Relaxed structures: Fd-3m YRh2(100) on Fm-3m Al(100)

5 cells of YRh2(100) on 18 of Al(100), with [031] along [001]; the film is strained by +0.9% and +0.9% in the plane and −1.0% along its normal. The learned potential PET-MAD placed the film on the substrate, for up to three pairs of terminations. DFT then relaxed up to 6 Å on each side of the interface, with the rest of the substrate held and the rest of the film rigid, and the same atoms of each slab alone.

The interface (108 Al, 70 Rh and 35 Y atoms), relaxed in r2SCAN+rVV10:
213
Lattice="8.4381 8.4381 0 -8.4381 8.4381 0 0 0 38.4" pbc="T T F"
Al 1.404 1.403 7.27
Al -1.409 4.216 7.27
Al 1.404 4.216 7.27
Al 4.217 4.216 7.27
Al -4.221 7.028 7.27
Al -1.409 7.028 7.27
Al 1.404 7.028 7.27
Al 4.217 7.028 7.27
Al 7.029 7.028 7.27
Al -4.221 9.841 7.27
Al -1.409 9.841 7.27
Al 1.404 9.841 7.27
Al 4.217 9.841 7.27
Al 7.029 9.841 7.27
Al -1.409 12.654 7.27
Al 1.404 12.654 7.27
Al 4.217 12.654 7.27
Al 1.404 15.466 7.27
Al -0.002 2.811 9.299
Al 2.81 2.811 9.299
Al -2.815 5.624 9.299
Al -0.003 5.624 9.299
Al 2.81 5.624 9.299
Al 5.623 5.624 9.299
Al -5.628 8.436 9.299
Al -2.815 8.436 9.299
Al -0.002 8.436 9.299
Al 2.81 8.436 9.299
Al 5.623 8.436 9.299
Al 8.435 8.436 9.299
Al -2.815 11.249 9.299
Al -0.002 11.249 9.299
Al 2.81 11.249 9.299
Al 5.623 11.249 9.299
Al -0.002 14.062 9.299
Al 2.81 14.062 9.299
Al -1.407 1.406 11.313
Al 1.406 1.406 11.313
Al -4.219 4.219 11.313
Al -1.407 4.219 11.313
Al 1.406 4.219 11.313
Al 4.219 4.219 11.313
Al -7.032 7.032 11.313
Al -4.219 7.032 11.313
Al -1.407 7.032 11.313
Al 1.406 7.032 11.313
Al 4.219 7.031 11.313
Al 7.031 7.032 11.313
Al -4.219 9.844 11.313
Al -1.407 9.844 11.313
Al 1.406 9.844 11.313
Al 4.219 9.844 11.313
Al -1.407 12.657 11.313
Al 1.406 12.657 11.313
Al -8.401 8.402 13.242
Al 0.009 8.454 13.248
Al -0.015 2.791 13.295
Al -5.589 5.627 13.283
Al -2.83 5.62 13.292
Al -0.015 5.596 13.278
Al 2.786 5.614 13.302
Al 5.628 5.628 13.278
Al -5.587 8.445 13.298
Al -2.833 8.446 13.309
Al 2.861 8.437 13.324
Al 5.625 8.396 13.314
Al -5.626 11.214 13.285
Al -2.751 11.262 13.335
Al 0 11.263 13.318
Al 2.825 11.279 13.278
Al 0.009 14.037 13.275
Al 5.576 11.2 13.354
Al -1.429 7.018 15.144
Al 7.12 9.689 15.134
Al -6.897 7.066 15.165
Al 1.562 9.915 15.166
Al -4.181 12.624 15.174
Al -1.489 4.103 15.289
Al 1.325 4.153 15.306
Al -4.264 4.27 15.295
Al 1.334 7.151 15.314
Al -4.138 9.807 15.333
Al -1.336 9.782 15.336
Al 1.265 12.76 15.326
Al -1.39 15.227 15.302
Al 4.136 7.007 15.383
Al -6.972 9.858 15.378
Al 4.389 9.808 15.802
Al -1.603 12.242 16.523
Al -3.072 6.114 17.033
Al 0.06 16.644 17.12
Al 2.251 5.635 17.321
Al 2.837 11.334 17.332
Al -5.276 11.35 17.32
Al -5.39 8.494 17.41
Al 4.899 5.423 17.462
Al 5.635 7.985 17.478
Al 0.463 9.617 17.507
Al 2.183 14.305 17.512
Al -1.715 2.049 17.566
Al -0.273 7.038 17.585
Rh 0.575 12.319 17.635
Al -0.435 4.324 17.674
Rh 4.592 9.944 18.614
Al 2.859 7.982 18.711
Al 0.934 1.865 18.813
Al -3.757 4.162 18.922
Al -2.402 8.485 18.864
Rh -2.351 12.386 18.909
Al -0.56 14.288 18.852
Rh -4.403 6.813 18.973
Rh -7.05 7.712 19.138
Rh 3.344 4.429 19.222
Rh -1.838 5.929 19.181
Rh 7.274 8.624 19.216
Rh 0.874 5.519 19.29
Rh 1.954 10.314 19.382
Al -0.35 11.132 19.574
Y -4.791 9.945 20.114
Y 5.257 6.564 20.244
Y -1.357 3.126 20.334
Y 1.962 13.213 20.316
Y 0.249 8.156 20.358
Rh 1.543 3.52 21.027
Rh -2.033 10.198 20.951
Rh 3.226 8.614 21.093
Rh 4.03 11.141 21.102
Rh 0.675 0.99 21.169
Rh -3.569 5.206 21.177
Rh 2.471 6.03 21.236
Rh -2.751 7.675 21.194
Rh -0.993 12.843 21.216
Rh -0.217 15.351 21.165
Y -5.648 7.391 22.002
Y -0.597 5.651 22.121
Y 6.15 9.052 22.073
Y -3.917 12.4 22.052
Y 1.135 10.715 22.229
Rh -0.125 2.723 23.001
Rh -2.7 3.548 23.002
Rh 4.082 6.989 23.031
Rh 1.567 7.789 23.001
Rh -1.034 8.626 22.984
Rh -3.544 9.439 23.002
Rh -6.046 10.331 22.963
Rh 3.231 12.822 23.033
Rh 0.689 13.731 23.038
Rh -1.831 14.551 23.038
Y 1.98 4.817 23.905
Y -3.136 6.517 23.941
Y -8.159 8.218 23.937
Y -1.446 11.567 23.916
Y 3.686 9.892 23.958
Rh -1.837 1.884 24.845
Rh -0.995 4.415 24.844
Rh 4.914 5.259 24.845
Rh -6.058 6.102 24.844
Rh -0.149 6.947 24.845
Rh 5.756 7.79 24.844
Rh -5.212 8.634 24.845
Rh 0.693 9.477 24.844
Rh -4.37 11.165 24.844
Rh 1.539 12.009 24.845
Y 1.116 2.305 25.77
Y -3.947 3.993 25.77
Y 2.804 7.368 25.77
Y -2.259 9.056 25.77
Y -0.571 14.118 25.77
Rh 3.216 4.418 26.708
Rh 0.709 5.255 26.706
Rh -1.847 6.106 26.708
Rh -4.354 6.942 26.706
Rh -6.91 7.793 26.708
Rh 7.459 8.63 26.706
Rh 4.903 9.481 26.708
Rh 2.396 10.318 26.706
Rh -0.159 11.169 26.708
Rh -2.667 12.005 26.706
Y -1.415 3.15 27.582
Y 5.336 6.525 27.582
Y 0.273 8.213 27.582
Y -4.79 9.901 27.582
Y 1.961 13.276 27.582
Rh 0.699 1.045 28.61
Rh 1.533 3.558 28.606
Rh -3.529 5.246 28.606
Rh 2.386 6.108 28.61
Rh -2.676 7.795 28.61
Rh 3.221 8.621 28.606
Rh -1.842 10.309 28.606
Rh 4.074 11.171 28.61
Rh -0.989 12.858 28.61
Rh -0.154 15.371 28.606
Y -0.57 5.679 29.309
Y -5.633 7.367 29.309
Y 6.181 9.054 29.309
Y 1.118 10.742 29.309
Y -3.945 12.43 29.309
Rh -0.221 2.745 30.373
Rh -2.605 3.546 30.367
Rh 4.146 6.922 30.367
Rh 1.466 7.808 30.373
Rh -0.917 8.609 30.367
Rh -3.596 9.495 30.373
Rh -5.98 10.297 30.367
Rh 3.154 12.871 30.373
Rh 0.77 13.672 30.367
Rh -1.909 14.558 30.373
Y 1.959 4.834 31.149
Y -3.104 6.521 31.149
Y -8.167 8.209 31.149
Y 3.646 9.896 31.149
Y -1.416 11.584 31.149

The strained slab of Fd-3m YRh2(100) alone (70 Rh and 35 Y atoms), relaxed in r2SCAN+rVV10:
105
Lattice="8.4381 8.4381 0 -8.4381 8.4381 0 0 0 25.6" pbc="T T F"
Rh 3.27 4.38 6.965
Rh 0.687 5.26 6.963
Rh -1.793 6.067 6.965
Rh -4.376 6.947 6.964
Rh -6.856 7.755 6.965
Rh 7.437 8.635 6.963
Rh 4.958 9.443 6.965
Rh 2.374 10.322 6.964
Rh -0.105 11.13 6.965
Rh -2.689 12.01 6.963
Y -1.399 3.132 7.534
Y 5.354 6.507 7.534
Y 0.292 8.194 7.534
Y -4.772 9.883 7.534
Y 1.974 13.259 7.534
Rh 0.719 1.038 8.694
Rh 1.546 3.539 8.693
Rh -3.517 5.227 8.693
Rh 2.407 6.101 8.694
Rh -2.656 7.788 8.694
Rh 3.234 8.602 8.693
Rh -1.828 10.29 8.693
Rh 4.094 11.164 8.694
Rh -0.969 12.851 8.694
Rh -0.141 15.353 8.693
Y -0.554 5.664 9.494
Y -5.617 7.351 9.495
Y 6.196 9.039 9.495
Y 1.134 10.727 9.495
Y -3.93 12.414 9.495
Rh -0.176 2.72 10.462
Rh -2.619 3.545 10.46
Rh 4.132 6.92 10.46
Rh 1.512 7.783 10.462
Rh -0.931 8.607 10.46
Rh -3.551 9.47 10.462
Rh -5.994 10.295 10.46
Rh 3.199 12.846 10.462
Rh 0.757 13.67 10.46
Rh -1.863 14.533 10.462
Y 1.977 4.82 11.371
Y -3.085 6.508 11.371
Y -8.148 8.196 11.371
Y 3.665 9.883 11.371
Y -1.398 11.571 11.371
Rh -1.82 1.868 12.343
Rh -0.978 4.399 12.342
Rh 4.93 5.243 12.343
Rh -6.041 6.086 12.342
Rh -0.133 6.931 12.343
Rh 5.772 7.774 12.342
Rh -5.196 8.618 12.343
Rh 0.709 9.461 12.342
Rh -4.354 11.149 12.342
Rh 1.555 11.993 12.343
Y 1.133 2.289 13.268
Y -3.93 3.977 13.268
Y 2.82 7.352 13.268
Y -2.243 9.04 13.268
Y -0.555 14.102 13.268
Rh 3.232 4.402 14.206
Rh 0.725 5.239 14.204
Rh -1.831 6.09 14.206
Rh -4.338 6.926 14.204
Rh -6.894 7.777 14.206
Rh 7.476 8.614 14.204
Rh 4.92 9.465 14.206
Rh 2.413 10.301 14.204
Rh -0.143 11.153 14.206
Rh -2.65 11.989 14.204
Y -1.398 3.134 15.08
Y 5.352 6.509 15.08
Y 0.289 8.197 15.08
Y -4.774 9.884 15.08
Y 1.977 13.26 15.08
Rh 0.715 1.029 16.108
Rh 1.55 3.542 16.104
Rh -3.513 5.23 16.104
Rh 2.403 6.092 16.108
Rh -2.66 7.779 16.108
Rh 3.237 8.605 16.104
Rh -1.825 10.293 16.104
Rh 4.09 11.155 16.108
Rh -0.972 12.842 16.108
Rh -0.138 15.355 16.104
Y -0.553 5.663 16.807
Y -5.616 7.351 16.807
Y 6.197 9.038 16.807
Y 1.134 10.726 16.807
Y -3.929 12.413 16.807
Rh -0.205 2.729 17.871
Rh -2.588 3.53 17.865
Rh 4.162 6.906 17.865
Rh 1.483 7.792 17.871
Rh -0.901 8.593 17.865
Rh -3.58 9.479 17.871
Rh -5.964 10.281 17.865
Rh 3.17 12.855 17.871
Rh 0.787 13.656 17.865
Rh -1.892 14.542 17.871
Y 1.975 4.817 18.647
Y -3.088 6.505 18.647
Y -8.151 8.193 18.647
Y 3.663 9.88 18.647
Y -1.4 11.568 18.647

The interface (108 Al, 70 Rh and 35 Y atoms), relaxed in r2SCAN+rVV10:
213
Lattice="8.4381 8.4381 0 -8.4381 8.4381 0 0 0 38.4" pbc="T T F"
Al 1.404 1.403 7.171
Al -1.409 4.216 7.171
Al 1.404 4.216 7.171
Al 4.217 4.216 7.171
Al -4.221 7.028 7.171
Al -1.409 7.028 7.171
Al 1.404 7.028 7.171
Al 4.217 7.028 7.171
Al 7.029 7.028 7.171
Al -4.221 9.841 7.171
Al -1.409 9.841 7.171
Al 1.404 9.841 7.171
Al 4.217 9.841 7.171
Al 7.029 9.841 7.171
Al -1.409 12.654 7.171
Al 1.404 12.654 7.171
Al 4.217 12.654 7.171
Al 1.404 15.466 7.171
Al -0.002 2.811 9.201
Al 2.81 2.811 9.201
Al -2.815 5.624 9.201
Al -0.003 5.624 9.201
Al 2.81 5.624 9.201
Al 5.623 5.624 9.201
Al -5.628 8.436 9.201
Al -2.815 8.436 9.201
Al -0.002 8.436 9.201
Al 2.81 8.436 9.201
Al 5.623 8.436 9.201
Al 8.435 8.436 9.201
Al -2.815 11.249 9.201
Al -0.002 11.249 9.201
Al 2.81 11.249 9.201
Al 5.623 11.249 9.201
Al -0.002 14.062 9.201
Al 2.81 14.062 9.201
Al -1.407 1.406 11.215
Al 1.406 1.406 11.215
Al -4.219 4.219 11.215
Al -1.407 4.219 11.215
Al 1.406 4.219 11.215
Al 4.219 4.219 11.215
Al -7.032 7.032 11.215
Al -4.219 7.032 11.215
Al -1.407 7.032 11.215
Al 1.406 7.032 11.215
Al 4.219 7.031 11.215
Al 7.031 7.032 11.215
Al -4.219 9.844 11.215
Al -1.407 9.844 11.215
Al 1.406 9.844 11.215
Al 4.219 9.844 11.215
Al -1.407 12.657 11.215
Al 1.406 12.657 11.215
Al -0.073 5.662 13.041
Al -2.82 2.826 13.087
Al 0.012 2.845 13.093
Al 2.768 5.553 13.106
Al -5.614 8.426 13.105
Al -2.731 11.251 13.14
Al 0.013 0.03 13.207
Al 2.769 2.83 13.22
Al -2.773 8.387 13.189
Al 2.809 8.389 13.181
Al -0.015 8.461 13.236
Al 2.755 11.254 13.189
Al -2.788 14.016 13.186
Al 2.789 14.037 13.346
Al 0.008 14.125 13.317
Al 5.617 8.389 13.413
Al 0.008 11.307 13.449
Al -2.84 5.608 13.487
Al -4.141 9.953 14.917
Al -1.253 1.678 15.111
Al 1.234 6.747 15.102
Al 4.054 6.66 15.098
Al -4.333 7.205 15.239
Al 1.548 9.633 15.203
Al -0.089 4.387 15.307
Al 4.305 11.022 15.341
Al -6.867 8.944 15.425
Al -3.27 12.56 15.494
Al -0.836 15.994 15.674
Al -0.616 13.352 15.871
Al 1.816 12.14 15.95
Al -0.966 10.747 16.093
Al 2.509 4.436 16.227
Al -1.948 6.158 16.325
Al 5.078 8.809 16.362
Al 1.81 14.811 16.523
Al -4.336 4.861 16.648
Al -0.146 8.182 16.933
Al -1.938 3.4 16.953
Al -2.896 8.896 16.955
Al 0.591 2.433 17.068
Al 2.513 7.901 17.069
Al 5.658 6.239 17.198
Al -5.279 10.122 17.202
Rh -0.257 14.89 17.901
Al 1.507 10.408 18.136
Al 0.254 5.353 18.299
Al -4.557 7.072 18.296
Al -3.391 12.119 18.35
Al 6.907 8.694 18.389
Rh 2.3 3.492 18.52
Al -7.157 8.518 18.521
Rh -1.175 9.873 18.458
Rh -2.837 4.883 18.598
Rh 4.307 8.059 18.628
Al -0.461 12.406 18.597
Al 4.778 10.72 18.714
Al 3.199 5.806 18.832
Al -1.872 7.338 18.883
Y 2.622 13.028 19.44
Y -0.666 2.882 19.8
Y 1.078 7.964 19.8
Y -3.993 9.594 19.826
Y 6.118 6.203 20.016
Rh 3.079 10.11 20.34
Rh -6.098 7.484 20.463
Rh 8.222 8.345 20.504
Rh 0.6 11.005 20.453
Rh -1.964 11.743 20.508
Rh 3.98 4.188 20.64
Rh 1.484 5.094 20.583
Rh -1.02 5.824 20.575
Rh -3.575 6.71 20.602
Rh 5.712 9.311 20.614
Y 1.899 2.079 21.534
Y -3.259 3.8 21.488
Y 3.577 7.204 21.637
Y -1.448 8.854 21.601
Y 0.294 13.868 21.558
Rh 2.313 11.78 22.322
Rh -0.987 1.631 22.429
Rh -5.287 5.859 22.399
Rh -4.482 8.379 22.422
Rh 1.48 9.284 22.385
Rh -0.174 4.184 22.452
Rh 0.613 6.715 22.471
Rh 6.57 7.579 22.48
Rh -3.588 10.918 22.452
Rh -2.722 13.402 22.506
Y 2.744 4.619 23.381
Y -2.314 6.278 23.367
Y -7.365 7.98 23.363
Y 4.443 9.737 23.35
Y -0.609 11.376 23.369
Rh -1.904 3.335 24.241
Rh 0.638 2.51 24.297
Rh 4.853 6.733 24.272
Rh 2.318 7.605 24.288
Rh -0.208 8.445 24.268
Rh -2.768 9.217 24.279
Rh -5.289 10.098 24.264
Rh 3.99 12.615 24.265
Rh 1.474 13.444 24.25
Rh -1.043 14.322 24.298
Y 0.226 5.451 25.202
Y -4.837 7.139 25.202
Y 6.976 8.826 25.202
Y 1.914 10.514 25.202
Y -3.149 12.202 25.202
Rh 2.334 3.341 26.128
Rh -2.729 5.029 26.128
Rh 3.18 5.873 26.128
Rh -1.883 7.561 26.128
Rh 4.022 8.404 26.128
Rh -6.946 9.248 26.128
Rh -1.041 10.091 26.128
Rh 4.867 10.936 26.128
Rh -0.195 12.623 26.128
Rh 0.646 15.154 26.128
Y -0.674 2.938 27.067
Y 6.076 6.313 27.067
Y 1.013 8.001 27.067
Y -4.05 9.689 27.067
Y 2.701 13.064 27.067
Rh 4.018 4.181 28.024
Rh 1.503 5.021 28.009
Rh -1.045 5.869 28.024
Rh -3.56 6.709 28.009
Rh -6.108 7.557 28.024
Rh 8.254 8.397 28.009
Rh 5.706 9.244 28.024
Rh 3.191 10.084 28.009
Rh 0.643 10.932 28.024
Rh -1.872 11.772 28.009
Y 1.81 2.107 28.847
Y -3.253 3.794 28.847
Y 3.497 7.169 28.847
Y -1.565 8.857 28.847
Y 0.122 13.92 28.847
Rh -1.063 1.686 29.803
Rh -0.237 4.166 29.8
Rh -5.3 5.854 29.8
Rh 0.624 6.749 29.803
Rh 6.513 7.541 29.8
Rh -4.439 8.436 29.803
Rh 1.45 9.229 29.8
Rh -3.612 10.917 29.8
Rh 2.312 11.811 29.803
Rh -2.751 13.499 29.803
Y 2.715 4.616 30.752
Y -2.348 6.304 30.752
Y -7.411 7.991 30.752
Y 4.403 9.679 30.752
Y -0.66 11.367 30.752
Rh -2.259 3.463 31.292
Rh 4.492 6.838 31.292
Rh -0.571 8.526 31.292
Rh -5.634 10.214 31.292
Rh 1.117 13.589 31.292

The strained slab of Fd-3m YRh2(100) alone (70 Rh and 35 Y atoms), relaxed in r2SCAN+rVV10:
105
Lattice="8.4381 8.4381 0 -8.4381 8.4381 0 0 0 25.6" pbc="T T F"
Rh 2.2 2.976 6.708
Rh -2.862 4.663 6.709
Rh 3.89 8.039 6.708
Rh -1.175 9.728 6.707
Rh 0.513 14.789 6.708
Y -0.659 2.866 7.232
Y 6.094 6.243 7.233
Y 1.033 7.936 7.234
Y -4.032 9.622 7.233
Y 2.718 12.995 7.233
Rh 3.958 4.154 8.235
Rh 1.488 4.979 8.227
Rh -1.105 5.841 8.236
Rh -3.575 6.667 8.226
Rh -6.167 7.529 8.235
Rh 8.239 8.354 8.226
Rh 5.646 9.217 8.235
Rh 3.176 10.043 8.226
Rh 0.583 10.905 8.235
Rh -1.887 11.73 8.226
Y 1.853 1.97 9.123
Y -3.209 3.658 9.124
Y 3.541 7.032 9.123
Y -1.522 8.719 9.123
Y 0.166 13.783 9.124
Rh -1.053 1.678 9.991
Rh -0.21 4.18 10.018
Rh -5.272 5.867 10.018
Rh 0.635 6.741 9.989
Rh 6.541 7.555 10.018
Rh -4.428 8.429 9.989
Rh 1.478 9.242 10.018
Rh -3.585 10.93 10.018
Rh 2.322 11.804 9.99
Rh -2.741 13.491 9.99
Y 2.722 4.557 10.936
Y -2.341 6.246 10.936
Y -7.404 7.933 10.936
Y 4.409 9.62 10.936
Y -0.654 11.308 10.936
Rh 0.619 2.501 11.895
Rh -1.913 3.344 11.871
Rh 4.838 6.719 11.871
Rh 2.306 7.564 11.895
Rh -0.225 8.407 11.871
Rh -2.756 9.251 11.894
Rh -5.288 10.094 11.871
Rh 3.994 12.627 11.895
Rh 1.463 13.469 11.871
Rh -1.069 14.314 11.895
Y 0.21 5.448 12.796
Y -4.853 7.136 12.796
Y 6.961 8.824 12.796
Y 1.898 10.511 12.796
Y -3.165 12.199 12.796
Rh 2.318 3.338 13.721
Rh -2.744 5.026 13.721
Rh 3.164 5.87 13.722
Rh -1.899 7.558 13.722
Rh 4.006 8.401 13.721
Rh -6.962 9.245 13.722
Rh -1.057 10.089 13.721
Rh 4.852 10.933 13.722
Rh -0.211 12.621 13.722
Rh 0.631 15.152 13.721
Y -0.69 2.935 14.66
Y 6.06 6.311 14.66
Y 0.997 7.998 14.66
Y -4.066 9.686 14.66
Y 2.685 13.061 14.66
Rh 4.002 4.179 15.617
Rh 1.487 5.019 15.603
Rh -1.061 5.866 15.617
Rh -3.575 6.706 15.603
Rh -6.123 7.554 15.617
Rh 8.238 8.394 15.603
Rh 5.69 9.242 15.617
Rh 3.175 10.082 15.603
Rh 0.627 10.929 15.617
Rh -1.888 11.769 15.603
Y 1.794 2.104 16.441
Y -3.269 3.791 16.441
Y 3.482 7.167 16.441
Y -1.581 8.854 16.441
Y 0.106 13.917 16.441
Rh -1.079 1.683 17.396
Rh -0.253 4.163 17.393
Rh -5.316 5.851 17.393
Rh 0.609 6.746 17.396
Rh 6.498 7.539 17.393
Rh -4.454 8.433 17.396
Rh 1.435 9.226 17.393
Rh -3.628 10.914 17.393
Rh 2.296 11.809 17.396
Rh -2.767 13.496 17.396
Y 2.699 4.613 18.345
Y -2.364 6.301 18.345
Y -7.426 7.988 18.345
Y 4.387 9.676 18.345
Y -0.676 11.364 18.345
Rh -2.275 3.461 18.886
Rh 4.476 6.836 18.886
Rh -0.587 8.523 18.886
Rh -5.65 10.211 18.886
Rh 1.101 13.586 18.886

The interface (108 Al, 70 Rh and 35 Y atoms), relaxed in r2SCAN+rVV10:
213
Lattice="8.4381 8.4381 0 -8.4381 8.4381 0 0 0 38.4" pbc="T T F"
Al 1.404 1.403 7.5
Al -1.409 4.216 7.5
Al 1.404 4.216 7.5
Al 4.217 4.216 7.5
Al -4.221 7.028 7.5
Al -1.409 7.028 7.5
Al 1.404 7.028 7.5
Al 4.217 7.028 7.5
Al 7.029 7.028 7.5
Al -4.221 9.841 7.5
Al -1.409 9.841 7.5
Al 1.404 9.841 7.5
Al 4.217 9.841 7.5
Al 7.029 9.841 7.5
Al -1.409 12.654 7.5
Al 1.404 12.654 7.5
Al 4.217 12.654 7.5
Al 1.404 15.466 7.5
Al -0.002 2.811 9.53
Al 2.81 2.811 9.53
Al -2.815 5.624 9.53
Al -0.003 5.624 9.53
Al 2.81 5.624 9.53
Al 5.623 5.624 9.53
Al -5.628 8.436 9.53
Al -2.815 8.436 9.53
Al -0.002 8.436 9.53
Al 2.81 8.436 9.53
Al 5.623 8.436 9.53
Al 8.435 8.436 9.53
Al -2.815 11.249 9.53
Al -0.002 11.249 9.53
Al 2.81 11.249 9.53
Al 5.623 11.249 9.53
Al -0.002 14.062 9.53
Al 2.81 14.062 9.53
Al -1.407 1.406 11.544
Al 1.406 1.406 11.544
Al -4.219 4.219 11.544
Al -1.407 4.219 11.544
Al 1.406 4.219 11.544
Al 4.219 4.219 11.544
Al -7.032 7.032 11.544
Al -4.219 7.032 11.544
Al -1.407 7.032 11.544
Al 1.406 7.032 11.544
Al 4.219 7.031 11.544
Al 7.031 7.032 11.544
Al -4.219 9.844 11.544
Al -1.407 9.844 11.544
Al 1.406 9.844 11.544
Al 4.219 9.844 11.544
Al -1.407 12.657 11.544
Al 1.406 12.657 11.544
Al -2.806 2.856 13.434
Al 5.624 8.312 13.429
Al 0.021 16.824 13.411
Al -0.017 2.905 13.504
Al -5.626 5.646 13.491
Al -2.804 5.635 13.511
Al 2.85 5.609 13.545
Al 2.816 8.422 13.491
Al -5.636 8.478 13.501
Al -2.818 8.531 13.543
Al -2.812 11.285 13.501
Al 2.836 11.257 13.491
Al -0.033 14.067 13.528
Al 2.776 2.82 13.574
Al 0.021 5.675 13.556
Al 0.007 8.431 13.584
Al 0.002 11.18 13.596
Al -2.79 14.036 13.597
Al 7.005 9.715 15.1
Al 4.396 9.644 15.329
Al -4.197 7.135 15.409
Al -7.075 7.166 15.433
Al 1.346 12.684 15.406
Al 1.083 1.492 15.525
Al -1.57 7.097 15.538
Al 4.283 12.583 15.464
Al 1.376 4.34 15.634
Al 1.676 7.14 15.559
Al -4.282 12.481 15.611
Al -1.356 12.684 15.609
Al -1.315 4.454 15.664
Al 4.427 6.894 15.697
Al 2.004 10.135 15.848
Al -4.848 9.79 15.891
Al -2.347 10.23 15.967
Al -1.259 15.456 16.066
Al -0.117 9.024 16.382
Al -2.575 2.576 16.96
Al -5.623 5.673 16.988
Al -0.742 1.056 17.577
Al 0.162 6.515 17.671
Al -3.046 13.473 17.694
Al -4.825 8.079 17.922
Al 1.872 11.76 17.945
Al 1.701 1.846 18.148
Al 2.421 4.444 18.096
Al -2.793 6.184 18.137
Al 3.138 7.015 18.105
Al 3.834 9.618 18.094
Al -7.551 7.635 18.247
Al -0.981 11.194 18.166
Al -0.14 13.696 18.167
Al -1.891 8.644 18.263
Al 4.472 12.344 18.422
Y -0.603 3.938 18.974
Y -3.916 10.808 19.031
Y 6.134 7.49 19.106
Y 1.046 9.066 19.227
Rh 5.795 10.385 19.43
Y -5.729 5.755 19.748
Rh 4.057 5.322 19.801
Rh 1.467 6.112 19.784
Rh -1.891 12.923 19.84
Rh -0.124 1.056 19.896
Rh -1.036 6.89 19.859
Rh -3.519 7.891 19.987
Rh -6.042 8.703 19.991
Rh 0.62 11.993 19.993
Rh 3.166 11.144 20.056
Y 1.964 3.215 20.964
Y 3.593 8.24 20.991
Y -2.986 4.871 21.093
Y -1.481 9.97 21.066
Y 0.072 15.05 21.116
Rh -1.055 2.769 21.731
Rh 6.498 8.731 21.738
Rh -0.134 5.271 21.785
Rh 5.676 6.163 21.789
Rh 0.641 7.79 21.804
Rh -4.382 9.574 21.844
Rh -3.571 12.094 21.784
Rh 1.454 10.336 21.892
Rh -5.196 7.086 21.997
Rh 2.269 12.823 22.001
Y 2.751 5.723 22.755
Y -2.273 7.425 22.809
Y -7.37 9.157 22.771
Y 4.463 10.761 22.759
Y -0.653 12.484 22.814
Rh 0.648 3.591 23.654
Rh -1.852 4.442 23.696
Rh -4.402 5.289 23.715
Rh 4.855 7.851 23.67
Rh 2.313 8.65 23.695
Rh -0.206 9.49 23.705
Rh -2.731 10.405 23.7
Rh -5.242 11.242 23.689
Rh 1.479 14.618 23.718
Rh -1.07 15.482 23.685
Y -1.466 1.513 24.613
Y 0.222 6.576 24.613
Y -4.841 8.263 24.613
Y 1.91 11.639 24.613
Y -3.153 13.326 24.613
Rh 1.488 1.935 25.539
Rh -3.575 3.622 25.539
Rh 2.33 4.466 25.539
Rh -2.733 6.153 25.539
Rh 3.176 6.997 25.539
Rh -7.796 7.841 25.539
Rh -1.887 8.685 25.539
Rh 4.018 9.528 25.539
Rh -1.045 11.216 25.539
Rh -0.199 13.748 25.539
Y -0.618 4.042 26.5
Y -5.681 5.729 26.5
Y 6.132 7.417 26.5
Y 1.07 9.105 26.5
Y -3.993 10.792 26.5
Rh -0.161 1.078 27.414
Rh 3.998 5.314 27.403
Rh 1.527 6.141 27.414
Rh -1.065 7.001 27.403
Rh -3.536 7.829 27.414
Rh -6.128 8.689 27.403
Rh 5.685 10.377 27.403
Rh 3.214 11.204 27.414
Rh 0.622 12.064 27.403
Rh -1.848 12.891 27.414
Y 1.914 3.197 28.341
Y -3.149 4.885 28.341
Y 3.602 8.26 28.341
Y -1.461 9.948 28.341
Y 0.227 15.011 28.341
Rh -1.053 2.747 29.227
Rh -0.189 5.329 29.218
Rh 5.697 6.122 29.227
Rh -5.252 7.017 29.218
Rh 0.634 7.81 29.227
Rh 6.562 8.704 29.218
Rh -4.428 9.498 29.227
Rh 1.499 10.392 29.218
Rh -3.564 12.079 29.218
Rh 2.322 12.873 29.227
Y 2.763 5.727 30.306
Y -2.3 7.415 30.306
Y -7.363 9.102 30.306
Y 4.451 10.79 30.306
Y -0.612 12.478 30.306
Rh 0.697 3.601 30.911
Rh -1.922 4.478 30.92
Rh -4.366 5.288 30.911
Rh 4.829 7.853 30.92
Rh 2.384 8.664 30.911
Rh -0.234 9.541 30.92
Rh -2.679 10.351 30.911
Rh -5.297 11.228 30.92
Rh 1.453 14.603 30.92
Rh -0.991 15.414 30.911
